Relaxed structures from a DFT study of these cases:
- an O vacancy with added 2 H near the interface of amorphous Al2O3 on bixbyite In2O3(001)
- an O vacancy near the interface of amorphous Al2O3 on bixbyite In2O3(001)

They can include metastable forms and reference structures, such as a clean host or a free molecule. Learned potentials proposed many of the starting structures, and made any amorphous part.

A periodic cell (Al44H2In48O137), relaxed in r2SCAN:
231
Lattice="10.1571 0 0 0 10.1571 0 0 0 26.5713" pbc="T T T"
O 6.567 4 0.132
O 1.959 4.517 0.189
O 3.872 9.405 0.323
In 2.651 7.708 0.907
In 0.095 4.931 1.014
In 7.881 2.658 1.142
In 7.589 7.703 1.129
In 0.207 9.781 1.064
In 5.266 0.524 1.247
In 2.712 2.79 1.173
In 5.294 5.381 1.165
O 9.311 1.2 2.094
O 1.182 6.4 2.117
O 6.304 9.06 2.12
O 4.198 3.996 2.218
O 3.987 6.751 2.289
O 1.716 9.117 2.4
O 3.647 1.312 2.521
O 8.762 4.118 2.471
O 6.754 6.285 2.488
O 9.062 8.615 2.454
O 6.494 1.699 2.626
O 1.378 3.602 2.635
In 7.822 0.087 3.312
In 2.648 5.214 3.285
In 0.479 7.727 3.63
In 5.501 7.715 3.63
In 4.907 2.652 3.742
In 9.983 2.659 3.657
In 2.653 0.131 3.959
In 7.783 5.205 4.024
O 4 8.699 4.727
O 1.347 1.69 4.813
O 6.435 3.662 4.809
O 9.099 6.788 4.785
O 6.784 9.161 4.833
O 8.741 1.251 4.852
O 3.649 4.123 4.891
O 1.728 6.331 4.862
O 9.206 4.015 5.243
O 6.314 6.42 5.215
O 1.245 9.093 5.191
O 4.085 1.314 5.258
In 0.153 0.485 6.196
In 2.683 2.694 6.205
In 7.774 2.684 6.2
In 5.216 4.885 6.215
In 0.152 5.571 6.203
In 2.669 7.763 6.188
In 7.75 7.761 6.185
In 5.228 9.95 6.172
O 6.333 1.354 7.142
O 1.268 4.042 7.195
O 4.096 6.428 7.178
O 9.184 9.109 7.156
O 6.799 4.12 7.548
O 8.733 6.355 7.538
O 3.639 9.196 7.516
O 1.712 1.277 7.564
O 9.117 1.727 7.62
O 1.339 6.811 7.633
O 6.412 8.744 7.601
O 4.021 3.658 7.66
In 7.759 0.161 8.361
In 2.684 5.241 8.419
In 0.491 2.702 8.739
In 5.581 2.707 8.748
In 4.863 7.784 8.715
In 9.956 7.786 8.738
In 2.682 0.167 9.074
In 7.764 5.253 9.077
O 6.42 6.833 9.806
O 6.816 1.298 9.881
O 4.02 1.738 9.903
O 9.121 3.678 9.861
O 1.334 8.766 9.872
O 8.739 9.232 9.921
O 1.699 4.137 9.974
O 3.635 6.388 9.957
O 1.25 1.369 10.336
O 6.369 4.068 10.322
O 9.197 6.447 10.313
O 4.095 9.147 10.28
In 5.232 0.507 11.237
In 7.745 7.827 11.246
In 2.657 2.695 11.309
In 7.82 2.718 11.256
In 0.147 4.903 11.294
In 5.258 5.64 11.268
In 2.683 7.839 11.281
In 0.135 9.994 11.302
O 4.055 4.107 12.131
O 6.311 9.152 12.206
O 1.236 6.456 12.313
O 9.217 1.39 12.365
O 6.468 1.725 12.525
O 6.796 6.448 12.558
O 8.817 4.146 12.672
O 4.021 6.926 12.699
O 9.116 8.768 12.656
O 1.702 9.208 12.663
O 3.633 1.355 12.791
O 1.385 3.674 12.798
In 2.727 5.326 13.38
In 7.708 0.169 13.454
In 4.985 2.769 13.624
H 6.318 4.056 13.736
In 0.404 7.724 13.812
In 10.027 2.708 13.917
In 5.522 7.851 13.879
In 7.745 5.315 14.093
In 2.574 0.12 14.261
O 3.881 4.401 14.893
O 8.926 6.853 14.9
O 7.033 8.954 14.851
O 4.318 9.351 14.897
O 1.105 1.421 15.095
O 8.738 1.059 15.206
O 6.042 1.636 15.188
O 6.051 6.191 15.22
O 2.03 6.313 15.212
O 1.126 8.907 15.438
O 8.921 3.718 15.491
Al 7.6 2.315 15.868
Al 5.393 4.723 15.85
Al 8.018 8.039 15.922
Al 4.915 0.492 15.971
H 6.637 3.769 15.97
Al 10.148 0.163 16.104
O 3.421 1.41 16.242
O 1.365 3.928 16.394
Al 2.82 4.976 16.353
Al 1.63 7.35 16.672
Al 1.878 2.164 16.755
Al 9.842 4.775 16.925
O 9.133 9.031 16.903
O 4.411 4.177 17.194
O 0.121 6.519 17.263
O 7.002 7.636 17.301
O 5.704 10.122 17.429
O 0.638 1.077 17.539
O 8.023 4.976 17.502
O 7.514 2.122 17.624
O 2.937 6.284 17.582
O 1.401 8.571 18.003
Al 5.868 8.556 18.332
Al 7.452 6.34 18.374
Al 9.81 8.129 18.363
O 2.397 2.828 18.503
Al 4.119 3.225 18.615
Al 8.101 3.523 18.566
O 9.88 3.88 18.562
Al 6.592 0.934 18.684
O 4.219 8.234 18.831
O 5.895 6.384 19.144
Al 3.875 6.413 19.25
Al 2.609 8.74 19.249
Al 0.75 0.681 19.284
O 5.012 1.828 19.373
O 8.721 7.04 19.447
O 6.833 9.457 19.5
Al 1.146 3.533 19.584
O 9.719 9.524 19.631
O 2.463 0.259 19.746
O 6.85 3.903 19.702
O 4.169 4.564 19.748
O 7.716 1.464 20.075
O 2.256 7.25 20.1
O 0.339 2.095 20.291
Al 5.891 5.271 20.598
O 1.837 4.707 20.715
Al 8.201 9.864 20.659
Al 3.947 0.988 20.764
Al 6.487 2.566 20.936
O 4.444 6.391 21.17
Al 8.485 6.841 21.238
Al 1.559 6.336 21.422
O 3.087 2.405 21.518
Al 3.622 4.194 21.521
O 5.553 1.203 21.738
Al 9.316 2.254 21.666
O 7.261 5.707 21.667
O 5.439 3.925 21.801
O 7.804 8.413 21.787
O 3.743 9.479 21.765
O 10 6.188 21.927
O 9.124 0.52 22.067
O 7.794 2.993 22.087
Al 4.015 7.722 22.207
O 0.224 3.384 22.592
O 2.371 7.286 22.737
O 1.468 0.916 22.949
Al 1.906 2.779 22.942
Al 6.911 4.23 23.078
O 2.86 4.41 23.125
Al 2.924 10.128 23.183
Al 9.95 4.982 23.346
Al 10.147 0.029 23.412
Al 6.909 8.31 23.36
Al 5.707 1.175 23.488
O 5.198 7.757 23.537
O 0.111 8.515 23.923
O 6.871 10.019 24.006
O 4.079 0.904 24.114
O 8.421 4.699 24.112
O 6.101 5.389 24.147
O 6.162 2.719 24.164
O 7.942 7.376 24.411
O 0.894 5.821 24.473
Al 1.749 7.614 24.471
O 2.51 9.268 24.609
O 1.702 2.974 24.711
O 9.479 0.996 24.798
Al 4.852 6.368 24.904
Al 2.434 4.757 25.025
Al 7.489 5.789 25.237
O 3.144 6.758 25.345
Al 7.906 0.326 25.394
Al 9.444 7.755 25.382
Al 0.455 2.161 25.617
Al 5.338 3.212 25.637
O 4.229 4.596 25.592
Al 3.212 0.405 25.737
O 6.059 6.741 26.275
O 0.879 8.021 26.292
O 8.604 9.117 26.309
O 4.233 1.945 26.429
O 6.923 1.161 26.523
O 8.803 6.313 26.505
O 1.58 1.065 26.559
O 9.583 3.17 26.562

A periodic cell (Al44H2In48O137, charge +1, net moment 1 μB), relaxed in r2SCAN:
231
Lattice="10.1571 0 0 0 10.1571 0 0 0 26.5713" pbc="T T T"
O 6.7 4.107 0.058
O 2.116 4.522 0.154
O 3.898 9.337 0.313
In 0.18 4.934 0.992
In 2.632 7.707 0.954
In 0.213 9.779 1.058
In 7.952 2.699 1.163
In 2.75 2.753 1.173
In 5.3 5.39 1.158
In 7.62 7.702 1.165
In 5.261 0.489 1.285
O 9.323 1.212 2.066
O 1.21 6.396 2.107
O 6.329 9.064 2.125
O 4.255 3.964 2.188
O 3.997 6.736 2.296
O 1.722 9.12 2.399
O 3.665 1.292 2.534
O 8.816 4.145 2.468
O 6.759 6.277 2.484
O 9.088 8.626 2.458
O 6.523 1.708 2.586
O 1.404 3.609 2.585
In 7.845 0.099 3.327
In 2.682 5.203 3.295
In 0.494 7.726 3.646
In 10.018 2.676 3.666
In 5.519 7.71 3.65
In 4.939 2.644 3.752
In 2.667 0.128 3.983
In 7.805 5.207 4.03
O 4.013 8.696 4.723
O 8.769 1.265 4.838
O 1.371 1.7 4.804
O 6.463 3.66 4.8
O 1.743 6.331 4.849
O 9.112 6.792 4.78
O 6.799 9.163 4.828
O 3.676 4.115 4.874
O 9.229 4.02 5.237
O 6.334 6.417 5.213
O 1.258 9.096 5.19
O 4.106 1.314 5.257
In 0.169 0.49 6.205
In 2.704 2.694 6.215
In 7.795 2.691 6.21
In 5.236 4.886 6.222
In 0.166 5.574 6.214
In 2.684 7.761 6.196
In 7.766 7.764 6.196
In 5.243 9.951 6.186
O 6.352 1.358 7.136
O 1.287 4.042 7.189
O 4.11 6.428 7.172
O 9.197 9.112 7.152
O 6.815 4.123 7.543
O 8.745 6.354 7.535
O 3.65 9.199 7.512
O 1.726 1.278 7.557
O 9.134 1.729 7.614
O 1.35 6.812 7.627
O 6.423 8.745 7.598
O 4.039 3.662 7.65
In 7.771 0.164 8.367
In 2.697 5.242 8.425
In 0.502 2.707 8.744
In 4.872 7.787 8.722
In 9.965 7.787 8.745
In 5.592 2.709 8.753
In 2.688 0.169 9.078
In 7.772 5.257 9.083
O 6.428 6.835 9.803
O 6.823 1.3 9.879
O 4.025 1.742 9.898
O 9.126 3.679 9.859
O 1.341 8.769 9.869
O 8.747 9.232 9.918
O 1.705 4.139 9.969
O 3.642 6.393 9.953
O 1.254 1.37 10.331
O 6.374 4.071 10.317
O 9.202 6.449 10.31
O 4.099 9.15 10.278
In 5.234 0.511 11.239
In 7.747 7.83 11.249
In 2.659 2.696 11.311
In 7.824 2.722 11.259
In 0.149 4.904 11.296
In 5.262 5.641 11.271
In 2.686 7.842 11.283
In 0.138 9.998 11.305
O 4.056 4.111 12.128
O 6.311 9.155 12.204
O 1.236 6.46 12.31
O 9.219 1.393 12.365
O 6.468 1.73 12.524
O 6.796 6.452 12.556
O 8.815 4.15 12.671
O 4.021 6.928 12.697
O 9.115 8.771 12.656
O 1.7 9.209 12.662
O 3.633 1.356 12.788
O 1.383 3.676 12.793
In 2.724 5.33 13.376
In 7.707 0.172 13.455
In 4.984 2.772 13.622
H 6.311 4.063 13.74
In 0.398 7.724 13.812
In 10.024 2.712 13.917
In 5.516 7.858 13.878
In 7.741 5.32 14.092
In 2.567 0.123 14.258
O 3.87 4.406 14.891
O 8.92 6.856 14.905
O 7.024 8.961 14.852
O 4.309 9.358 14.901
O 1.101 1.424 15.096
O 8.732 1.065 15.208
O 6.035 1.64 15.188
O 6.047 6.199 15.219
O 2.017 6.319 15.211
O 1.114 8.909 15.441
O 8.914 3.724 15.492
Al 5.385 4.729 15.841
Al 7.592 2.322 15.867
Al 8.004 8.041 15.923
Al 4.904 0.502 15.971
H 6.626 3.772 15.973
Al 10.136 0.165 16.105
O 3.418 1.426 16.254
Al 2.809 4.987 16.348
O 1.355 3.935 16.398
Al 1.866 2.168 16.749
Al 1.613 7.36 16.666
Al 9.83 4.781 16.918
O 9.118 9.034 16.909
O 4.403 4.198 17.194
O 0.107 6.526 17.271
O 6.982 7.645 17.305
O 5.688 10.133 17.436
O 0.624 1.083 17.538
O 8.007 4.986 17.496
O 7.501 2.133 17.627
O 2.922 6.294 17.583
O 1.385 8.575 18.006
Al 5.853 8.57 18.332
Al 7.427 6.343 18.369
Al 9.795 8.124 18.361
O 2.384 2.828 18.505
Al 4.105 3.229 18.599
Al 8.086 3.538 18.559
O 9.863 3.886 18.561
Al 6.587 0.942 18.679
O 4.207 8.238 18.847
Al 3.862 6.412 19.232
O 5.877 6.388 19.156
Al 2.592 8.74 19.247
Al 0.737 0.685 19.278
O 5.011 1.849 19.379
O 8.695 7.029 19.457
O 6.822 9.466 19.505
Al 1.126 3.531 19.573
O 9.71 9.523 19.634
O 2.452 0.263 19.742
O 6.851 3.928 19.715
O 4.149 4.564 19.743
O 7.714 1.474 20.079
O 2.242 7.255 20.114
O 0.327 2.097 20.3
Al 5.863 5.274 20.601
Al 8.198 9.868 20.648
Al 3.921 0.993 20.749
O 1.81 4.698 20.722
Al 6.463 2.569 20.919
O 4.418 6.375 21.182
Al 8.449 6.823 21.239
Al 1.515 6.327 21.416
O 3.065 2.4 21.525
Al 3.592 4.198 21.505
O 5.534 1.193 21.721
Al 9.275 2.259 21.651
O 7.188 5.736 21.737
O 5.407 3.92 21.803
O 7.82 8.415 21.785
O 3.713 9.48 21.759
O 9.955 6.163 21.94
O 9.099 0.528 22.074
O 7.763 3.016 22.079
Al 3.965 7.728 22.164
O 0.182 3.368 22.626
O 2.332 7.278 22.733
Al 1.879 2.77 22.928
O 1.454 0.899 22.977
Al 6.832 4.221 23.078
O 2.846 4.408 23.116
Al 2.909 10.112 23.188
Al 6.949 8.331 23.345
Al 10.119 0.027 23.412
Al 9.879 4.965 23.363
Al 5.694 1.156 23.457
O 5.208 7.823 23.488
O 0.061 8.511 23.939
O 6.878 10.025 24.012
O 4.086 0.861 24.128
O 6.172 2.694 24.131
O 8.319 4.707 24.121
O 5.914 5.332 24.253
O 7.861 7.325 24.448
O 0.859 5.786 24.483
Al 1.715 7.574 24.469
O 2.525 9.209 24.606
O 1.731 2.961 24.705
O 9.478 1.007 24.811
Al 2.468 4.744 24.942
Al 4.904 6.66 24.863
O 3.177 6.648 25.263
Al 7.891 0.38 25.394
Al 7.425 5.689 25.358
Al 9.387 7.747 25.384
Al 0.492 2.143 25.603
O 4.294 4.374 25.618
Al 3.229 0.349 25.736
Al 5.531 2.999 25.731
O 6.02 6.795 26.299
O 0.872 7.984 26.281
O 8.565 9.15 26.315
O 6.869 1.346 26.425
O 1.607 1.037 26.548
O 4.267 1.863 26.467
O 8.793 6.311 26.529
O 9.662 3.197 26.554

A periodic cell (Al44H2In48O137, charge +4), relaxed in r2SCAN:
231
Lattice="10.1571 0 0 0 10.1571 0 0 0 26.5713" pbc="T T T"
O 6.516 4.052 0.121
O 1.994 4.527 0.321
O 3.896 9.482 0.341
In 2.695 7.79 0.959
In 7.894 2.71 1.119
In 0.097 4.971 1.103
In 0.23 9.851 1.074
In 5.308 0.578 1.247
In 7.62 7.768 1.154
In 2.724 2.778 1.257
In 5.369 5.439 1.269
O 9.325 1.254 2.103
O 1.21 6.449 2.147
O 6.32 9.105 2.144
O 4.223 4.037 2.244
O 4.017 6.797 2.338
O 1.729 9.175 2.42
O 8.751 4.14 2.497
O 6.806 6.35 2.539
O 9.084 8.674 2.478
O 3.68 1.333 2.557
O 6.52 1.752 2.63
O 1.387 3.629 2.705
In 7.83 0.129 3.318
In 2.667 5.249 3.302
In 0.48 7.763 3.643
In 9.981 2.673 3.679
In 5.518 7.763 3.658
In 4.929 2.672 3.761
In 2.669 0.15 3.986
In 7.79 5.22 4.06
O 1.343 1.69 4.845
O 9.11 6.804 4.813
O 4.007 8.718 4.773
O 8.736 1.262 4.889
O 6.44 3.672 4.862
O 3.655 4.139 4.923
O 1.732 6.34 4.89
O 6.791 9.199 4.869
O 1.249 9.098 5.221
O 4.104 1.335 5.295
O 9.198 4.017 5.282
O 6.31 6.435 5.253
In 0.143 0.479 6.199
In 2.679 2.7 6.198
In 7.771 2.68 6.222
In 5.211 4.891 6.225
In 0.159 5.572 6.194
In 2.667 7.764 6.192
In 7.749 7.774 6.182
In 5.228 9.956 6.19
O 6.321 1.346 7.237
O 1.251 4.035 7.229
O 4.089 6.418 7.22
O 9.17 9.118 7.185
O 1.703 1.28 7.591
O 6.772 4.094 7.608
O 8.717 6.344 7.561
O 3.645 9.186 7.553
O 9.089 1.718 7.676
O 4.003 3.64 7.702
O 1.342 6.796 7.663
O 6.418 8.732 7.651
In 7.737 0.16 8.386
In 2.671 5.219 8.4
In 0.485 2.687 8.728
In 4.861 7.765 8.704
In 9.93 7.766 8.696
In 5.556 2.69 8.767
In 2.675 0.164 9.057
In 7.741 5.231 9.067
O 1.3 8.764 9.833
O 9.101 3.641 9.912
O 6.357 6.765 9.86
O 8.688 9.21 9.94
O 6.781 1.264 10.039
O 4.013 1.744 9.99
O 1.705 4.122 10.021
O 3.63 6.299 10.007
O 9.143 6.422 10.335
O 4.072 9.128 10.309
O 1.24 1.373 10.379
O 6.332 4.022 10.408
In 0.099 4.866 11.248
In 2.648 7.788 11.175
In 7.666 7.768 11.181
In 0.098 9.98 11.207
In 5.17 0.492 11.289
In 2.655 2.71 11.312
In 7.791 2.698 11.279
In 5.205 5.56 11.304
O 1.215 6.381 12.219
O 6.271 9.129 12.237
O 9.184 1.335 12.421
O 4.111 4.036 12.493
O 9.05 8.669 12.582
O 1.61 9.095 12.577
O 6.485 1.707 12.742
O 6.725 6.393 12.655
O 3.958 6.922 12.713
O 3.54 1.292 12.837
O 8.737 4.135 12.757
O 1.397 3.663 12.852
In 2.671 5.39 13.392
In 7.783 10.14 13.4
In 0.311 7.623 13.621
H 6.274 1.927 13.669
In 10.009 2.714 13.882
In 5.468 7.806 13.855
In 2.473 10.113 14.137
In 4.126 2.738 14.216
In 7.635 5.283 14.179
O 6.962 8.895 14.893
O 4.253 9.316 14.861
O 1.04 1.342 15.02
O 8.893 6.796 14.972
O 1.772 6.544 15.1
O 3.417 4.477 15.226
O 5.83 5.889 15.236
O 8.651 0.794 15.302
O 5.925 1.825 15.273
O 0.92 8.963 15.26
O 8.557 3.542 15.425
Al 7.613 2.066 15.887
Al 4.886 0.365 15.98
O 3.436 1.516 15.981
Al 7.954 7.976 15.966
Al 10.129 0.123 16.072
O 1.006 3.712 16.104
Al 1.986 5.202 16.329
Al 4.657 5.217 16.335
Al 0.893 7.571 16.416
Al 1.8 2.119 16.621
H 5.53 2.998 16.678
Al 9.602 4.469 16.847
O 9.325 8.67 16.928
O 0.443 5.956 17.095
O 5.087 3.692 17.194
O 6.997 7.511 17.321
O 0.69 0.95 17.499
O 7.961 4.864 17.521
O 3.328 5.712 17.453
O 5.603 9.965 17.45
O 7.336 2.027 17.589
O 1.363 8.313 17.986
O 2.394 2.883 18.232
O 9.768 3.56 18.403
Al 7.61 6.278 18.444
Al 5.843 8.262 18.538
Al 4.125 3.104 18.607
Al 7.998 3.321 18.641
Al 6.468 0.816 18.709
Al 9.839 8.258 18.659
O 4.122 7.913 18.759
Al 2.621 8.652 19.223
Al 0.816 0.736 19.313
O 4.928 1.691 19.331
Al 1.105 3.563 19.38
Al 3.373 6.122 19.401
O 6.198 6.567 19.375
O 8.924 6.981 19.47
O 6.817 9.408 19.533
O 2.495 0.205 19.643
O 6.845 3.931 19.75
O 4.26 4.467 19.672
O 9.712 9.664 19.67
O 7.687 1.511 19.986
O 1.839 4.97 20.068
O 0.446 2.161 20.288
O 2.158 7.333 20.254
Al 5.974 5.357 20.661
Al 8.166 9.911 20.733
Al 3.997 0.949 20.802
Al 6.544 2.607 21.001
O 4.335 6.283 21.148
Al 8.601 6.82 21.339
O 3.155 2.434 21.479
Al 3.791 4.16 21.458
Al 1.698 6.163 21.617
O 5.618 1.221 21.731
Al 9.38 2.293 21.689
O 7.347 5.706 21.744
O 5.506 3.959 21.843
O 7.88 8.412 21.793
O 3.765 9.506 21.752
O 10.095 6.132 22.005
O 9.152 0.568 22.053
O 7.851 3.001 22.102
Al 4.021 7.717 22.196
O 0.222 3.438 22.554
O 2.519 4.667 22.551
Al 1.887 2.864 22.845
O 2.43 7.347 22.835
O 1.502 0.986 22.92
Al 2.946 0.003 23.197
Al 7.003 4.238 23.158
Al 0.027 0.08 23.431
Al 10.006 4.991 23.447
Al 6.955 8.312 23.385
Al 5.759 1.188 23.509
O 5.242 7.747 23.48
O 0.136 8.57 23.943
O 6.928 10.036 23.998
O 4.117 0.955 24.093
O 6.212 2.742 24.163
O 8.48 4.692 24.198
O 6.168 5.418 24.175
O 7.989 7.386 24.435
Al 1.789 7.705 24.544
O 1.731 3.178 24.614
O 0.933 5.88 24.562
O 2.525 9.357 24.645
O 9.526 1.087 24.783
Al 4.866 6.363 24.912
Al 2.377 4.903 25.236
O 4.149 4.592 25.291
Al 7.519 5.814 25.3
Al 7.959 0.384 25.395
Al 9.475 7.803 25.416
O 3.169 6.814 25.455
Al 0.513 2.283 25.587
Al 5.306 3.273 25.592
Al 3.249 0.487 25.754
O 6.054 6.75 26.301
O 0.912 8.09 26.318
O 8.639 9.176 26.318
O 4.247 2.015 26.43
O 1.621 1.183 26.529
O 6.956 1.206 26.515
O 9.623 3.25 26.565
O 8.825 6.366 26.556

A periodic cell (Al44H2In48O137, charge +4), relaxed in r2SCAN:
231
Lattice="10.1571 0 0 0 10.1571 0 0 0 26.5713" pbc="T T T"
O 6.523 4.051 0.116
O 1.996 4.527 0.32
O 3.899 9.477 0.341
In 2.697 7.785 0.953
In 7.899 2.708 1.115
In 0.099 4.972 1.096
In 0.234 9.845 1.07
In 5.311 0.576 1.244
In 7.622 7.764 1.151
In 2.729 2.776 1.253
In 5.37 5.436 1.262
O 9.33 1.251 2.1
O 1.212 6.445 2.149
O 6.324 9.103 2.144
O 4.229 4.034 2.242
O 4.02 6.795 2.336
O 1.733 9.172 2.42
O 8.758 4.138 2.494
O 6.809 6.346 2.536
O 9.087 8.669 2.478
O 3.687 1.331 2.556
O 6.526 1.75 2.629
O 1.396 3.625 2.704
In 7.836 0.127 3.315
In 2.672 5.248 3.298
In 0.488 7.763 3.643
In 9.988 2.671 3.673
In 5.522 7.761 3.655
In 4.938 2.672 3.757
In 2.676 0.149 3.983
In 7.799 5.221 4.055
O 1.351 1.691 4.843
O 9.119 6.803 4.816
O 4.015 8.717 4.776
O 8.745 1.262 4.886
O 6.449 3.674 4.861
O 3.664 4.142 4.92
O 1.743 6.341 4.893
O 6.798 9.198 4.871
O 1.259 9.098 5.224
O 4.111 1.334 5.293
O 9.209 4.019 5.28
O 6.319 6.436 5.251
In 0.153 0.482 6.196
In 2.689 2.703 6.192
In 7.783 2.683 6.218
In 5.22 4.894 6.22
In 0.169 5.573 6.195
In 2.677 7.766 6.196
In 7.757 7.775 6.181
In 5.236 9.955 6.188
O 6.332 1.347 7.224
O 1.265 4.04 7.231
O 4.105 6.422 7.228
O 9.181 9.119 7.183
O 1.717 1.282 7.589
O 6.784 4.102 7.608
O 8.726 6.351 7.57
O 3.658 9.188 7.562
O 9.105 1.721 7.672
O 4.015 3.644 7.695
O 1.353 6.797 7.669
O 6.43 8.727 7.66
In 7.75 0.162 8.375
In 2.688 5.221 8.402
In 0.506 2.688 8.726
In 4.874 7.769 8.716
In 9.941 7.774 8.697
In 5.567 2.695 8.754
In 2.69 0.176 9.06
In 7.747 5.24 9.071
O 1.311 8.772 9.836
O 9.122 3.656 9.892
O 6.364 6.771 9.909
O 8.701 9.216 9.941
O 6.797 1.275 10.008
O 4.024 1.764 9.993
O 1.739 4.12 10.028
O 3.642 6.307 10.013
O 4.086 9.144 10.32
O 1.261 1.382 10.382
O 6.346 4.032 10.409
O 9.146 6.429 10.35
In 7.814 2.699 11.248
In 0.132 4.872 11.232
In 2.657 7.803 11.177
In 7.686 7.78 11.193
In 0.112 9.993 11.204
In 5.188 0.522 11.278
In 2.675 2.709 11.348
In 5.203 5.547 11.322
O 1.226 6.401 12.215
O 6.292 9.143 12.219
O 9.197 1.35 12.403
O 4.139 4.044 12.544
O 9.053 8.686 12.591
O 1.628 9.126 12.588
O 6.496 1.708 12.678
O 8.773 4.146 12.715
O 3.96 6.926 12.711
O 1.39 3.679 12.849
O 6.683 6.382 12.759
O 3.558 1.328 12.873
In 7.795 0.02 13.407
In 2.669 5.391 13.39
H 6.226 1.843 13.613
In 0.342 7.661 13.617
In 5.432 7.909 13.797
In 9.996 2.721 13.882
In 7.741 5.289 14.148
In 2.46 0.009 14.165
In 4.165 2.746 14.312
O 6.956 8.905 14.88
O 4.219 9.292 14.876
O 1.004 1.376 15.032
O 8.891 6.844 14.97
O 1.757 6.583 15.091
O 5.914 1.687 15.151
O 3.378 4.506 15.221
O 8.616 0.861 15.293
O 0.873 9.003 15.271
O 8.483 3.585 15.385
O 5.753 5.986 15.498
Al 7.496 2.112 15.884
Al 4.875 0.355 15.981
O 3.385 1.455 15.957
Al 7.999 8.06 15.956
Al 10.086 0.181 16.086
O 0.971 3.73 16.109
H 6.23 6.525 16.2
Al 1.937 5.23 16.315
Al 0.908 7.606 16.413
Al 4.561 5.048 16.477
Al 1.793 2.131 16.642
Al 9.591 4.484 16.866
O 9.289 8.747 16.966
O 5.09 3.571 17.116
O 0.397 5.997 17.069
O 6.982 7.449 17.237
O 5.607 9.934 17.441
O 0.676 0.969 17.512
O 7.951 4.861 17.51
O 3.226 5.702 17.489
O 7.402 1.971 17.595
O 1.356 8.33 17.982
O 2.412 2.867 18.233
O 9.767 3.583 18.418
Al 4.207 3.087 18.524
Al 7.628 6.265 18.45
Al 5.828 8.258 18.526
Al 7.989 3.308 18.623
Al 6.482 0.803 18.696
O 4.114 7.904 18.743
Al 9.844 8.274 18.671
Al 2.622 8.642 19.225
Al 0.826 0.736 19.322
O 4.949 1.667 19.343
O 6.197 6.565 19.336
Al 1.125 3.545 19.374
Al 3.331 6.082 19.401
O 8.922 6.99 19.461
O 6.856 9.377 19.491
O 2.5 0.195 19.642
O 6.848 3.919 19.74
O 4.262 4.442 19.658
O 9.731 9.663 19.697
O 7.682 1.485 20.004
O 1.841 4.951 20.083
O 2.132 7.319 20.241
O 0.447 2.159 20.291
Al 5.95 5.342 20.629
Al 8.17 9.91 20.735
Al 4.001 0.942 20.792
Al 6.535 2.591 20.991
O 4.327 6.285 21.122
Al 8.591 6.817 21.342
Al 3.779 4.127 21.435
O 3.148 2.409 21.488
Al 1.694 6.15 21.621
O 5.617 1.206 21.74
Al 9.373 2.29 21.686
O 7.325 5.708 21.717
O 3.764 9.493 21.747
O 5.497 3.949 21.832
O 7.874 8.41 21.792
O 10.085 6.122 22.001
O 9.148 0.567 22.064
O 7.844 3.002 22.092
Al 4.021 7.706 22.187
O 2.526 4.652 22.549
O 0.219 3.426 22.564
Al 1.887 2.853 22.848
O 2.429 7.336 22.83
O 1.502 0.976 22.928
Al 6.989 4.236 23.141
Al 2.95 10.153 23.193
Al 0.027 0.074 23.432
Al 10 4.98 23.445
Al 6.95 8.309 23.384
Al 5.758 1.183 23.511
O 5.237 7.741 23.476
O 0.136 8.562 23.942
O 6.925 10.029 24.004
O 4.117 0.944 24.097
O 6.209 2.739 24.16
O 8.47 4.689 24.186
O 6.162 5.415 24.167
O 7.986 7.38 24.431
Al 1.788 7.698 24.538
O 1.738 3.169 24.618
O 0.931 5.87 24.557
O 2.527 9.347 24.642
O 9.528 1.077 24.79
Al 4.863 6.361 24.906
Al 2.378 4.894 25.232
O 4.152 4.59 25.301
Al 7.514 5.807 25.293
Al 7.959 0.377 25.396
Al 9.474 7.795 25.412
O 3.166 6.808 25.451
Al 0.517 2.275 25.586
Al 5.309 3.27 25.59
Al 3.252 0.479 25.75
O 6.053 6.747 26.296
O 0.911 8.083 26.318
O 8.639 9.167 26.318
O 4.251 2.011 26.431
O 1.625 1.176 26.53
O 6.96 1.202 26.517
O 9.628 3.247 26.562
O 8.824 6.358 26.551
